Relaxed crystal structures

LaMnN2 (I-42d), relaxed in r2SCAN:
{"group": "I-42d", "cell": {"a": 5.743, "c": 6.804}, "sites": [["Mn", "4a", 0, 0, 0], ["La", "4b", 0, 0, 0.5], ["N", "8d", 0.1761, 0.25, 0.125]]}
